Relaxed structures from a DFT study of these cases:
- the reaction C4H10N* → C4H9N + H* at a full inhibitor layer of butylamine (bound by BuNH2 → C4H10N* + ½ H2; 6.1 per nm²) on bare W(110)
- the reaction C4H10N* → C4H9* + HN* at a full inhibitor layer of butylamine (bound by BuNH2 → C4H10N* + ½ H2; 6.1 per nm²) on bare W(110)
- the reaction C4H10N* → C4H8 + NH2* at a full inhibitor layer of butylamine (bound by BuNH2 → C4H10N* + ½ H2; 6.1 per nm²) on bare W(110)

They can include metastable forms and reference structures, such as a clean host or a free molecule. Learned potentials proposed many of the starting structures, and made any amorphous part.

A slab (C36H90N9W84), relaxed in r2SCAN+rVV10 with the first 42 atoms held:
219
Lattice="12.9382 0 0 -5.9863 11.47 0 0 0 30" pbc="T T F"
W 3.862 0.273 6
W 11.586 0.819 6
W 6.373 1.365 6
W 1.159 1.912 6
W 8.883 2.458 6
W 3.669 3.004 6
W -1.545 3.55 6
W 6.179 4.096 6
W 0.965 4.643 6
W 8.69 5.189 6
W 3.476 5.735 6
W -1.738 6.281 6
W 5.986 6.827 6
W 0.772 7.374 6
W 8.497 7.92 6
W 3.283 8.466 6
W -1.931 9.012 6
W 5.793 9.558 6
W 0.579 10.104 6
W -4.635 10.651 6
W 3.09 11.197 6
W 0 0 8.235
W 7.724 0.546 8.235
W 2.51 1.092 8.235
W 10.235 1.639 8.235
W 5.021 2.185 8.235
W -0.193 2.731 8.235
W 7.531 3.277 8.235
W 2.317 3.823 8.235
W 10.042 4.37 8.235
W 4.828 4.916 8.235
W -0.386 5.462 8.235
W 7.338 6.008 8.235
W 2.124 6.554 8.235
W -3.09 7.101 8.235
W 4.635 7.647 8.235
W -0.579 8.193 8.235
W 7.145 8.739 8.235
W 1.931 9.285 8.235
W -3.283 9.832 8.235
W 4.441 10.378 8.235
W -0.772 10.924 8.235
W 0.767 7.368 10.439
W 3.862 0.273 10.486
W 11.589 0.819 10.471
W 6.37 1.371 10.477
W 1.167 1.922 10.466
W 8.88 2.459 10.483
W 3.675 3.015 10.487
W -1.558 3.535 10.46
W 6.177 4.102 10.49
W 0.97 4.643 10.472
W 8.682 5.185 10.482
W 3.485 5.741 10.488
W -1.749 6.272 10.475
W 5.992 6.839 10.504
W 8.493 7.913 10.491
W 3.289 8.466 10.471
W -1.941 9.007 10.478
W 5.797 9.541 10.458
W 0.566 10.097 10.459
W -4.634 10.649 10.475
W 3.1 11.209 10.452
W -0.38 5.444 12.529
W 1.907 9.267 12.518
W 0.058 0.049 12.556
W 7.672 0.537 12.639
W 2.562 1.06 12.677
W 10.283 1.58 12.672
W 5.012 2.251 12.676
W -0.176 2.694 12.689
W 7.557 3.194 12.669
W 2.293 3.917 12.672
W 10.05 4.319 12.681
W 4.853 4.873 12.692
W 7.338 6.071 12.682
W 2.124 6.549 12.695
W -3.082 7.008 12.666
W 4.596 7.763 12.683
W -0.583 8.176 12.677
W 7.14 8.745 12.725
W -3.289 9.883 12.676
W 4.403 10.391 12.673
W -0.767 10.834 12.661
N 10.195 0.209 14.414
N 3.826 1.613 14.421
N 1.009 3.275 14.377
N 8.917 3.558 14.399
N 6.145 5.437 14.419
N 3.302 7.155 14.39
N -1.713 7.45 14.388
N -4.486 9.244 14.414
N 0.614 11.282 14.383
H 9.156 2.626 14.739
H -1.462 6.522 14.724
H 0.839 10.344 14.714
H 4.108 0.706 14.792
H 1.341 2.403 14.784
H 6.43 4.53 14.787
H 3.622 6.281 14.804
H -4.189 8.348 14.799
H 3.296 11.458 14.805
H 0.045 4.999 15.072
H 2.367 8.9 15.078
H 11.983 0.891 15.239
H 3.265 3.465 15.238
H 5.607 7.294 15.242
H -5.174 11.063 15.188
H 6.151 1.634 15.309
H 8.574 5.413 15.305
H -2.149 9.276 15.325
C 11.168 0.218 15.523
C 0.581 4.128 15.488
C 2.911 8.036 15.497
C -4.628 10.179 15.538
C 6.626 0.686 15.566
C 3.739 2.536 15.57
C 9 4.444 15.576
C 6.07 6.358 15.57
C -1.656 8.333 15.566
H 5.606 10.685 15.626
H 7.665 0.947 15.823
H 10.056 4.642 15.817
H -0.607 8.593 15.782
H -3.639 10.56 15.839
H 4.75 2.835 15.884
H 7.086 6.641 15.884
H -1.255 3.142 15.987
H 1.455 4.546 16.004
H 3.805 8.46 15.976
H 1.081 7.074 16.064
H 2.001 1.659 16.511
C -0.307 3.389 16.483
H 4.322 5.49 16.5
C 2.045 7.318 16.528
H 6.615 9.271 16.518
H 7.283 3.614 16.581
H -3.28 7.365 16.599
H -1.03 11.222 16.559
H 9.971 1.545 16.703
H 0.161 2.43 16.734
C 5.992 0.033 16.78
C 3.018 1.96 16.782
C 8.326 3.861 16.809
C 5.34 5.786 16.778
H 2.513 6.357 16.771
C -2.249 7.68 16.801
C 7.636 9.583 16.766
C 10.568 0.64 16.851
H -1.697 6.755 17.005
H 0.524 10.557 16.975
H 2.818 10.859 16.988
H 3.513 1.038 17.104
H 8.796 2.905 17.065
H 5.826 4.861 17.105
H 8.159 8.67 17.07
H 11.376 0.93 17.527
H -1.071 5.101 17.52
H 4.298 10.092 17.504
C 3.747 11.038 17.54
H 0.178 0.019 17.61
H 2.462 3.852 17.641
H 4.794 7.683 17.625
H 1.335 9.038 17.608
C -0.546 4.174 17.765
H 7.882 5.717 17.794
C 1.837 8.091 17.824
H -2.757 9.493 17.831
H 5.503 1.825 17.86
C 2.984 2.94 17.949
C 5.302 6.767 17.944
C -5.307 10.569 17.927
C 6.072 0.905 18.023
C 8.412 4.786 18.014
C -2.189 8.578 18.027
H 7.109 1.222 18.164
H 4.006 3.258 18.188
H 0.417 4.48 18.184
H 9.457 5.072 18.173
H 6.324 7.075 18.194
H -1.155 8.9 18.185
H -4.277 10.867 18.153
H 2.808 8.36 18.252
H 10.627 3.106 18.445
H 0.063 7.011 18.445
C -1.338 3.419 18.825
H 3.612 5.857 18.946
C 1.026 7.318 18.855
H 1.313 2.014 18.969
H 5.944 9.716 18.996
C 3.437 11.388 18.989
H 8.941 0.895 19.068
H -0.811 2.519 19.15
H 6.829 3.811 19.131
H -3.744 7.562 19.146
C 2.323 2.364 19.193
C 4.62 6.204 19.182
H 1.548 6.412 19.17
C 6.974 10.025 19.188
H -1.446 11.34 19.16
C 5.577 0.199 19.277
C 7.857 4.153 19.281
C -2.713 7.899 19.284
H -2.115 7.016 19.529
H 2.778 10.652 19.455
H 0.191 10.78 19.485
H 2.887 1.511 19.578
H 8.449 3.282 19.573
H 5.173 5.352 19.583
H 7.513 9.152 19.562
H 4.357 11.436 19.576
H -1.508 4.04 19.708
H 0.834 7.918 19.748
H 2.252 3.106 19.992
H 4.539 6.953 19.973
H 6.958 10.771 19.986
H 7.86 4.854 20.119
H -2.69 8.569 20.146
H 5.626 0.85 20.153

A slab (C32H81N8W84), relaxed in r2SCAN+rVV10 with the first 42 atoms held:
205
Lattice="12.9382 0 0 -5.9863 11.47 0 0 0 30" pbc="T T F"
W 3.862 0.273 6
W 11.586 0.819 6
W 6.373 1.365 6
W 1.159 1.912 6
W 8.883 2.458 6
W 3.669 3.004 6
W -1.545 3.55 6
W 6.179 4.096 6
W 0.965 4.643 6
W 8.69 5.189 6
W 3.476 5.735 6
W -1.738 6.281 6
W 5.986 6.827 6
W 0.772 7.374 6
W 8.497 7.92 6
W 3.283 8.466 6
W -1.931 9.012 6
W 5.793 9.558 6
W 0.579 10.104 6
W -4.635 10.651 6
W 3.09 11.197 6
W 0 0 8.235
W 7.724 0.546 8.235
W 2.51 1.092 8.235
W 10.235 1.639 8.235
W 5.021 2.185 8.235
W -0.193 2.731 8.235
W 7.531 3.277 8.235
W 2.317 3.823 8.235
W 10.042 4.37 8.235
W 4.828 4.916 8.235
W -0.386 5.462 8.235
W 7.338 6.008 8.235
W 2.124 6.554 8.235
W -3.09 7.101 8.235
W 4.635 7.647 8.235
W -0.579 8.193 8.235
W 7.145 8.739 8.235
W 1.931 9.285 8.235
W -3.283 9.832 8.235
W 4.441 10.378 8.235
W -0.772 10.924 8.235
W 5.8 9.555 10.45
W 3.864 0.272 10.482
W 11.589 0.82 10.474
W 6.37 1.371 10.483
W 1.167 1.923 10.47
W 8.878 2.46 10.488
W 3.674 3.013 10.49
W -1.563 3.532 10.46
W 6.173 4.102 10.484
W 0.961 4.632 10.468
W 8.678 5.181 10.486
W 3.475 5.731 10.465
W -1.753 6.268 10.478
W 5.991 6.837 10.486
W 0.775 7.374 10.451
W 8.497 7.915 10.484
W 3.297 8.484 10.461
W -1.932 9.007 10.48
W 0.574 10.098 10.47
W -4.629 10.651 10.475
W 3.097 11.205 10.469
W -0.413 5.418 12.531
W 0.065 0.053 12.561
W 2.101 6.546 12.615
W 4.655 7.739 12.579
W 1.959 9.231 12.588
W 7.679 0.526 12.652
W 2.568 1.053 12.68
W 10.273 1.585 12.669
W 5.009 2.266 12.682
W -0.192 2.7 12.704
W 7.525 3.205 12.687
W 2.273 3.915 12.67
W 10.02 4.317 12.706
W 4.803 4.91 12.698
W 7.318 6.082 12.672
W -3.086 7.011 12.665
W -0.582 8.15 12.711
W 7.182 8.773 12.716
W -3.269 9.876 12.672
W 4.423 10.389 12.699
W -0.751 10.831 12.658
H 1.165 8.005 13.802
N 10.208 0.25 14.428
N 3.83 1.596 14.421
N 1.004 3.328 14.384
N 8.822 3.629 14.433
N 5.966 5.613 14.372
N -1.724 7.382 14.396
N -4.479 9.237 14.417
N 0.629 11.216 14.374
H -1.498 6.433 14.694
H 0.878 10.272 14.678
H 4.118 0.686 14.779
H 1.324 2.465 14.817
H 9.088 2.713 14.792
H 5.238 7.559 14.763
H -4.19 8.336 14.795
H 3.319 11.467 14.824
H 6.236 4.785 14.898
H 0.198 5.154 15.034
H 11.962 1.052 15.221
H -5.129 11.069 15.187
H 3.257 3.43 15.269
H 8.359 5.488 15.282
C 5.534 6.641 15.322
H 6.093 1.506 15.38
H -2.082 9.189 15.392
C 11.167 0.372 15.544
C 0.662 4.254 15.471
C -4.629 10.161 15.548
C 6.618 0.576 15.591
C 3.723 2.493 15.586
C 8.731 4.512 15.611
H 3.573 5.857 15.573
C -1.68 8.199 15.619
H 5.638 10.865 15.722
H 7.646 0.879 15.843
H 4.729 2.781 15.928
H 6.389 6.985 15.923
H -0.63 8.356 15.909
H -3.637 10.496 15.888
H 1.579 4.618 15.957
H 9.741 4.695 16.009
H -1.254 3.497 16.056
C 4.376 6.239 16.218
H 6.874 3.677 16.348
H 3.654 8.247 16.33
H 1.96 1.605 16.471
C -0.263 3.634 16.509
H -3.464 7.4 16.538
H 6.541 9.316 16.454
H -0.986 11.004 16.557
H 9.933 1.75 16.653
C 7.867 3.949 16.733
C 7.566 9.578 16.743
C 10.548 0.862 16.843
C 2.98 1.88 16.766
H 0.098 2.628 16.754
C -2.407 7.548 16.784
C 0.039 11.32 16.789
H 4.676 5.417 16.884
H -2.007 6.54 16.935
C 3.868 7.426 17.027
H 0.601 10.391 16.967
H 3.46 0.936 17.051
H 8.301 3.009 17.1
H 8.039 8.64 17.054
H 2.811 11.074 17.095
H 1.797 6.816 17.166
H 11.357 1.205 17.496
H -0.59 5.492 17.548
H 7.248 5.843 17.546
H 0.118 0.005 17.619
H 4.313 10.334 17.583
C 3.76 11.279 17.602
H 2.515 3.771 17.67
H 4.663 7.782 17.695
C -0.358 4.45 17.792
C 2.615 7.109 17.83
H 5.5 1.635 17.854
C 7.732 4.924 17.897
H -2.693 9.345 17.92
C -5.374 10.546 17.92
C 6.054 0.711 18.042
C 2.944 2.811 17.971
C -2.257 8.351 18.067
H -4.34 10.828 18.149
H 7.085 1.02 18.235
H 8.732 5.221 18.23
H 3.971 3.035 18.283
H 10.553 3.868 18.31
H 0.622 4.479 18.278
H -1.19 8.518 18.258
H 2.279 7.973 18.41
H 2.787 6.285 18.529
C -1.392 3.903 18.767
H 5.938 4.073 18.766
H 1.138 2.012 18.869
C 9.494 0.223 19.046
H 5.868 9.702 18.983
H 9.038 1.215 19.1
H -1.142 2.884 19.073
C 6.951 4.348 19.069
H 8.984 7.487 19.104
H -1.532 11.176 19.109
C 2.169 2.241 19.151
C 6.906 9.986 19.172
C 5.492 0.011 19.27
C -2.893 7.678 19.275
H 2.625 1.315 19.51
H 7.433 3.446 19.457
H -2.418 6.715 19.477
H 7.431 9.096 19.525
H 0.077 10.578 19.502
H 10.437 0.273 19.597
H 2.851 10.993 19.566
H -1.457 4.51 19.672
H 6.871 5.064 19.889
H 2.138 2.943 19.987
H 6.909 10.715 19.985
H 5.518 0.659 20.149
H -2.802 8.292 20.173

A slab (C32H82N9W84), relaxed in r2SCAN+rVV10 with the first 42 atoms held:
207
Lattice="12.9382 0 0 -5.9863 11.47 0 0 0 30" pbc="T T F"
W 3.862 0.273 6
W 11.586 0.819 6
W 6.373 1.365 6
W 1.159 1.912 6
W 8.883 2.458 6
W 3.669 3.004 6
W -1.545 3.55 6
W 6.179 4.096 6
W 0.965 4.643 6
W 8.69 5.189 6
W 3.476 5.735 6
W -1.738 6.281 6
W 5.986 6.827 6
W 0.772 7.374 6
W 8.497 7.92 6
W 3.283 8.466 6
W -1.931 9.012 6
W 5.793 9.558 6
W 0.579 10.104 6
W -4.635 10.651 6
W 3.09 11.197 6
W 0 0 8.235
W 7.724 0.546 8.235
W 2.51 1.092 8.235
W 10.235 1.639 8.235
W 5.021 2.185 8.235
W -0.193 2.731 8.235
W 7.531 3.277 8.235
W 2.317 3.823 8.235
W 10.042 4.37 8.235
W 4.828 4.916 8.235
W -0.386 5.462 8.235
W 7.338 6.008 8.235
W 2.124 6.554 8.235
W -3.09 7.101 8.235
W 4.635 7.647 8.235
W -0.579 8.193 8.235
W 7.145 8.739 8.235
W 1.931 9.285 8.235
W -3.283 9.832 8.235
W 4.441 10.378 8.235
W -0.772 10.924 8.235
W 0.762 7.369 10.431
W 3.86 0.273 10.487
W 11.591 0.814 10.48
W 6.368 1.368 10.48
W 1.166 1.917 10.469
W 8.879 2.45 10.484
W 3.69 3.025 10.505
W -1.564 3.53 10.46
W 6.179 4.101 10.489
W 0.964 4.632 10.465
W 8.68 5.182 10.481
W 3.479 5.73 10.48
W -1.751 6.269 10.47
W 5.981 6.824 10.506
W 8.492 7.914 10.486
W 3.289 8.475 10.46
W -1.938 9.006 10.475
W 5.799 9.548 10.455
W 0.567 10.097 10.461
W -4.631 10.648 10.477
W 3.098 11.206 10.463
W -0.382 5.421 12.527
W 1.925 9.233 12.539
W 0.054 0.047 12.567
W 7.658 0.524 12.646
W 7.529 3.19 12.648
W 2.095 6.551 12.606
W 4.626 7.755 12.597
W 2.567 1.05 12.686
W 10.283 1.575 12.684
W 5.008 2.268 12.681
W -0.188 2.688 12.715
W 2.238 3.849 12.654
W 10.055 4.311 12.663
W 7.358 6.078 12.684
W -3.076 7.007 12.667
W -0.575 8.159 12.682
W 7.151 8.749 12.729
W -3.281 9.872 12.674
W 4.389 10.376 12.697
W -0.765 10.817 12.658
W 4.86 4.936 12.871
N 3.742 6.331 14.159
N 10.059 0.216 14.413
N 3.84 1.597 14.425
N 1.03 3.267 14.406
N 8.959 3.469 14.357
N -1.706 7.392 14.38
N -4.486 9.268 14.415
N 0.621 11.198 14.377
N 6.351 5.386 14.474
H 9.103 0.032 14.706
H 9.148 2.511 14.66
H 2.928 5.975 14.678
H -1.464 6.448 14.682
H 0.854 10.243 14.66
H 4.129 0.689 14.788
H 1.35 2.388 14.807
H 6.664 4.478 14.81
H 4.202 6.969 14.82
H -4.201 8.375 14.815
H 0.129 5.014 15.146
H -5.111 11.133 15.141
H 3.282 3.437 15.264
H 5.893 7.252 15.334
H 6.094 1.47 15.422
H 8.669 5.27 15.379
H -2.111 9.189 15.38
C 0.649 4.126 15.535
C -4.622 10.223 15.523
H 5.802 11.193 15.474
C 10.867 0.282 15.649
C 6.618 0.533 15.609
C 3.785 2.517 15.576
C 9.1 4.288 15.576
C 6.265 6.267 15.65
C -1.669 8.214 15.6
H 10.165 4.469 15.783
H 7.648 0.826 15.862
H 11.158 1.314 15.86
H 4.803 2.832 15.851
H -0.62 8.408 15.872
H 2.821 9.77 15.879
H -3.625 10.557 15.852
H -1.193 3.187 16.025
H 7.281 6.484 16.011
H 1.547 4.507 16.051
H 4.367 9.119 16.311
H 6.542 9.421 16.444
C -0.232 3.369 16.518
H 4.424 5.512 16.504
H -3.4 7.322 16.532
H 2.087 1.645 16.592
H 7.43 3.355 16.568
H -0.992 10.998 16.611
H 0.206 2.377 16.686
C 7.569 9.676 16.73
C 3.574 9.783 16.676
C 3.123 1.927 16.812
C 8.473 3.619 16.79
C 5.455 5.711 16.816
C -2.351 7.533 16.776
C 0.057 11.255 16.801
H -1.884 6.553 16.933
H 0.579 10.295 16.907
C 4.135 11.19 16.855
H 8.985 2.664 16.977
H 9.298 0.395 17.123
H 3.626 0.992 17.086
H 5.865 4.738 17.114
H 8.035 8.739 17.055
H 0.093 0.108 17.588
H 2.665 3.818 17.727
H -0.991 4.974 17.74
H 5.094 7.634 17.695
H 4.817 11.205 17.712
H 8.031 5.434 17.839
H 2.495 8.265 17.809
C -0.452 4.03 17.87
H -2.744 9.316 17.906
C -5.364 10.665 17.889
H 5.69 1.555 17.965
C 3.169 2.884 17.997
C 8.544 4.489 18.036
C 5.462 6.654 18.013
C 2.966 9.24 17.962
C 6.177 0.582 18.092
C -2.252 8.348 18.057
H -4.332 10.978 18.09
H 4.211 3.163 18.192
H 9.587 4.755 18.23
H 7.236 0.803 18.268
H 0.512 4.292 18.319
H 6.494 6.821 18.342
H -1.198 8.576 18.251
H 2.205 9.922 18.349
H 10.765 2.806 18.365
H 3.721 9.125 18.745
C -1.227 3.118 18.814
H 3.585 6.008 18.886
H -0.66 2.208 19.029
H 5.944 9.748 18.993
H 1.509 2.017 19.085
H 6.895 3.56 19.095
H 9.034 7.394 19.091
H -1.447 11.103 19.15
C 4.628 6.15 19.182
C 6.964 10.1 19.164
C 2.546 2.31 19.26
C 7.943 3.823 19.264
C -2.854 7.643 19.264
C -0.391 11.339 19.304
H 8.475 2.899 19.51
H 5.001 5.19 19.547
H -2.328 6.707 19.471
H 7.545 9.249 19.527
H 0.126 10.394 19.49
H 3.086 1.421 19.594
H -1.452 3.604 19.766
H 4.644 6.853 20.018
H 6.931 10.846 19.962
H 2.556 3.034 20.078
H 7.987 4.476 20.138
H 5.676 0.478 20.206
H -2.799 8.263 20.161
